Relaxed structures: Pm-3m MgAg(100) on Pnma TiSi(210)

9 cells of MgAg(100) on 2 of TiSi(210), with [001] along [1-20]; the film is strained by +1.2% and −1.2% in the plane and +0.1% along its normal. The learned potential PET-MAD placed the film on the substrate, for up to three pairs of terminations. DFT then relaxed up to 6 Å on each side of the interface, with the rest of the substrate held and the rest of the film rigid, and the same atoms of each slab alone.

The strained slab of Pm-3m MgAg(100) alone (36 Ag and 36 Mg atoms), relaxed in r2SCAN+rVV10:
72
Lattice="0 9.7399 0 -9.9762 0 0 0 0 25.6" pbc="T T F"
Ag -8.351 2.12 7.16
Ag -5.026 2.12 7.16
Ag -1.7 2.12 7.16
Ag -8.351 5.367 7.16
Ag -5.026 5.367 7.16
Ag -1.7 5.367 7.16
Ag -8.351 8.613 7.16
Ag -5.026 8.613 7.16
Ag -1.7 8.613 7.16
Mg -6.688 0.495 8.705
Mg -3.363 0.495 8.705
Mg -0.037 0.495 8.705
Mg -6.688 3.742 8.705
Mg -3.363 3.742 8.705
Mg -0.037 3.742 8.705
Mg -6.688 6.989 8.705
Mg -3.363 6.989 8.705
Mg -0.037 6.989 8.705
Ag -8.352 2.119 10.37
Ag -5.026 2.119 10.37
Ag -1.701 2.119 10.37
Ag -8.352 5.366 10.37
Ag -5.026 5.366 10.37
Ag -1.701 5.366 10.37
Ag -8.352 8.613 10.37
Ag -5.026 8.613 10.37
Ag -1.701 8.613 10.37
Mg -6.687 0.496 11.984
Mg -3.362 0.496 11.984
Mg -0.037 0.496 11.984
Mg -6.687 3.742 11.984
Mg -3.362 3.742 11.984
Mg -0.037 3.742 11.984
Mg -6.687 6.989 11.984
Mg -3.362 6.989 11.984
Mg -0.037 6.989 11.984
Ag -8.35 2.119 13.629
Ag -5.025 2.119 13.629
Ag -1.699 2.119 13.629
Ag -8.35 5.366 13.629
Ag -5.025 5.366 13.629
Ag -1.699 5.366 13.629
Ag -8.35 8.612 13.629
Ag -5.025 8.612 13.629
Ag -1.699 8.612 13.629
Mg -6.687 0.495 15.227
Mg -3.362 0.495 15.227
Mg -0.036 0.495 15.227
Mg -6.687 3.742 15.227
Mg -3.362 3.742 15.227
Mg -0.036 3.742 15.227
Mg -6.687 6.989 15.227
Mg -3.362 6.989 15.227
Mg -0.036 6.989 15.227
Ag -8.35 2.12 16.894
Ag -5.025 2.12 16.894
Ag -1.699 2.12 16.894
Ag -8.35 5.366 16.894
Ag -5.025 5.366 16.894
Ag -1.699 5.366 16.894
Ag -8.35 8.613 16.894
Ag -5.025 8.613 16.894
Ag -1.699 8.613 16.894
Mg -6.688 0.495 18.44
Mg -3.363 0.495 18.44
Mg -0.037 0.495 18.44
Mg -6.688 3.742 18.44
Mg -3.363 3.742 18.44
Mg -0.037 3.742 18.44
Mg -6.688 6.989 18.44
Mg -3.363 6.989 18.44
Mg -0.037 6.989 18.44

The interface (36 Ag, 36 Mg, 40 Si and 40 Ti atoms), relaxed in r2SCAN+rVV10:
152
Lattice="0 9.7399 0 -9.9762 0 0 0 0 38.4" pbc="T T F"
Si -9.239 1.668 7.149
Si -4.251 1.668 7.149
Si -8.221 6.538 7.148
Si -3.233 6.538 7.148
Ti -8.096 4.033 7.588
Ti -3.108 4.033 7.588
Ti -9.363 8.901 7.586
Ti -4.375 8.901 7.586
Si -5.653 3.433 7.861
Si -0.665 3.433 7.861
Si -6.817 8.303 7.86
Si -1.829 8.303 7.86
Ti -6.835 1.139 8.005
Ti -1.847 1.139 8.005
Ti -5.636 6.01 8.007
Ti -0.648 6.01 8.007
Si -9.316 4.338 9.731
Si -4.328 4.338 9.731
Si -8.144 9.208 9.729
Si -3.156 9.208 9.729
Ti -9.322 1.777 9.817
Ti -4.334 1.777 9.817
Ti -8.137 6.647 9.817
Ti -3.149 6.647 9.817
Ti -6.868 3.752 10.328
Ti -1.88 3.752 10.328
Ti -5.604 8.623 10.328
Ti -0.616 8.623 10.328
Si -6.733 1.203 10.507
Si -1.745 1.203 10.507
Si -5.738 6.073 10.508
Si -0.75 6.073 10.508
Si -8.204 2.121 12.122
Si -3.216 2.121 12.122
Si -9.254 6.991 12.122
Si -4.266 6.991 12.122
Ti -9.337 4.425 12.269
Ti -4.349 4.425 12.269
Ti -8.121 9.295 12.269
Ti -3.133 9.295 12.269
Ti -5.627 1.549 12.76
Ti -0.639 1.549 12.76
Ti -6.843 6.419 12.76
Ti -1.855 6.419 12.76
Si -6.764 3.856 12.924
Si -1.767 3.853 12.914
Si -5.704 8.724 12.883
Si -0.728 8.722 12.889
Si -3.234 4.809 14.514
Si -9.258 9.684 14.487
Si -4.264 9.678 14.52
Si -8.221 4.806 14.571
Ti -8.101 2.246 14.702
Ti -3.124 2.252 14.715
Ti -9.363 7.122 14.722
Ti -4.384 7.116 14.711
Ti -6.853 9.113 15.111
Ti -5.631 4.24 15.232
Ti -0.657 4.247 15.241
Ti -1.855 9.113 15.165
Si -5.66 1.679 15.318
Si -0.69 1.68 15.295
Si -6.828 6.548 15.346
Si -1.826 6.542 15.31
Ti -9.296 0.056 16.948
Ti -4.327 0.047 17.038
Ti -3.173 4.898 17.008
Si -9.319 2.639 17.056
Si -3.167 7.483 17.108
Si -4.305 2.587 17.166
Ti -8.139 4.918 17.157
Si -8.186 7.454 17.239
Ti -6.899 2.02 17.463
Ti -1.845 1.973 17.483
Ti -5.563 6.93 17.474
Ti -0.643 6.899 17.475
Si -6.771 9.25 17.648
Si -1.684 9.221 17.767
Si -5.706 4.38 17.905
Si -0.842 4.37 17.959
Mg -3.031 6.215 19.719
Mg -9.538 2.731 19.804
Mg -9.71 9.182 19.837
Mg -3.114 3.035 19.852
Mg -9.571 5.978 20.005
Mg -3.092 9.488 19.995
Mg -6.474 6.063 20.079
Mg -6.234 9.388 20.127
Mg -6.369 2.931 20.18
Ag -1.348 1.325 21.464
Ag -4.63 7.644 21.542
Ag -1.389 7.659 21.483
Ag -8.076 1.167 21.588
Ag -1.384 4.484 21.618
Ag -4.634 1.335 21.664
Ag -8.084 4.455 21.727
Ag -4.601 4.528 21.681
Ag -8.046 7.785 21.675
Mg -9.703 2.836 23.223
Mg -2.988 2.86 23.246
Mg -9.703 6.127 23.244
Mg -6.353 6.112 23.235
Mg -2.995 6.131 23.238
Mg -2.994 9.347 23.172
Mg -9.758 9.362 23.182
Mg -6.313 9.355 23.224
Mg -6.355 2.865 23.258
Ag -8.014 1.241 24.846
Ag -4.688 1.241 24.846
Ag -1.363 1.241 24.846
Ag -8.014 4.487 24.846
Ag -4.688 4.487 24.846
Ag -1.363 4.487 24.846
Ag -8.014 7.734 24.846
Ag -4.688 7.734 24.846
Ag -1.363 7.734 24.846
Mg -9.676 2.864 26.491
Mg -6.351 2.864 26.491
Mg -3.025 2.864 26.491
Mg -9.676 6.111 26.491
Mg -6.351 6.111 26.491
Mg -3.025 6.111 26.491
Mg -9.676 9.357 26.491
Mg -6.351 9.357 26.491
Mg -3.025 9.357 26.491
Ag -8.015 1.241 28.106
Ag -4.69 1.241 28.106
Ag -1.364 1.241 28.106
Ag -8.015 4.488 28.106
Ag -4.69 4.488 28.106
Ag -1.364 4.488 28.106
Ag -8.015 7.735 28.106
Ag -4.69 7.735 28.106
Ag -1.364 7.735 28.106
Mg -9.678 2.863 29.77
Mg -6.352 2.863 29.77
Mg -3.027 2.863 29.77
Mg -9.678 6.11 29.77
Mg -6.352 6.11 29.77
Mg -3.027 6.11 29.77
Mg -9.678 9.356 29.77
Mg -6.352 9.356 29.77
Mg -3.027 9.356 29.77
Ag -8.016 1.241 31.315
Ag -4.69 1.241 31.315
Ag -1.365 1.241 31.315
Ag -8.016 4.487 31.315
Ag -4.69 4.487 31.315
Ag -1.365 4.487 31.315
Ag -8.016 7.734 31.315
Ag -4.69 7.734 31.315
Ag -1.365 7.734 31.315

The strained slab of Pm-3m MgAg(100) alone (36 Ag and 36 Mg atoms), relaxed in r2SCAN+rVV10:
72
Lattice="0 9.7399 0 -9.9762 0 0 0 0 25.6" pbc="T T F"
Mg -9.674 2.865 7.131
Mg -6.35 2.867 7.132
Mg -3.025 2.867 7.131
Mg -9.677 6.114 7.131
Mg -6.35 6.114 7.132
Mg -3.023 6.112 7.13
Mg -9.676 9.361 7.132
Mg -6.349 9.358 7.133
Mg -3.026 9.361 7.132
Ag -8.011 1.242 8.671
Ag -4.688 1.244 8.67
Ag -1.363 1.244 8.67
Ag -8.014 4.491 8.668
Ag -4.687 4.491 8.671
Ag -1.361 4.488 8.67
Ag -8.014 7.737 8.669
Ag -4.684 7.734 8.67
Ag -1.364 7.737 8.67
Mg -9.675 2.866 10.339
Mg -6.35 2.867 10.339
Mg -3.025 2.867 10.339
Mg -9.676 6.113 10.339
Mg -6.351 6.114 10.339
Mg -3.024 6.113 10.34
Mg -9.676 9.36 10.339
Mg -6.349 9.359 10.339
Mg -3.025 9.36 10.339
Ag -8.013 1.243 11.977
Ag -4.688 1.243 11.977
Ag -1.362 1.243 11.977
Ag -8.013 4.49 11.977
Ag -4.688 4.49 11.977
Ag -1.362 4.49 11.977
Ag -8.013 7.737 11.977
Ag -4.688 7.737 11.977
Ag -1.362 7.737 11.977
Mg -9.676 2.866 13.622
Mg -6.351 2.866 13.622
Mg -3.025 2.866 13.622
Mg -9.676 6.113 13.622
Mg -6.351 6.113 13.622
Mg -3.025 6.113 13.622
Mg -9.676 9.36 13.622
Mg -6.351 9.36 13.622
Mg -3.025 9.36 13.622
Ag -8.015 1.244 15.237
Ag -4.689 1.244 15.237
Ag -1.364 1.244 15.237
Ag -8.015 4.49 15.237
Ag -4.689 4.49 15.237
Ag -1.364 4.49 15.237
Ag -8.015 7.737 15.237
Ag -4.689 7.737 15.237
Ag -1.364 7.737 15.237
Mg -9.677 2.865 16.902
Mg -6.352 2.865 16.902
Mg -3.027 2.865 16.902
Mg -9.677 6.112 16.902
Mg -6.352 6.112 16.902
Mg -3.027 6.112 16.902
Mg -9.677 9.359 16.902
Mg -6.352 9.359 16.902
Mg -3.027 9.359 16.902
Ag -8.015 1.243 18.447
Ag -4.69 1.243 18.447
Ag -1.365 1.243 18.447
Ag -8.015 4.49 18.447
Ag -4.69 4.49 18.447
Ag -1.365 4.49 18.447
Ag -8.015 7.737 18.447
Ag -4.69 7.737 18.447
Ag -1.365 7.737 18.447
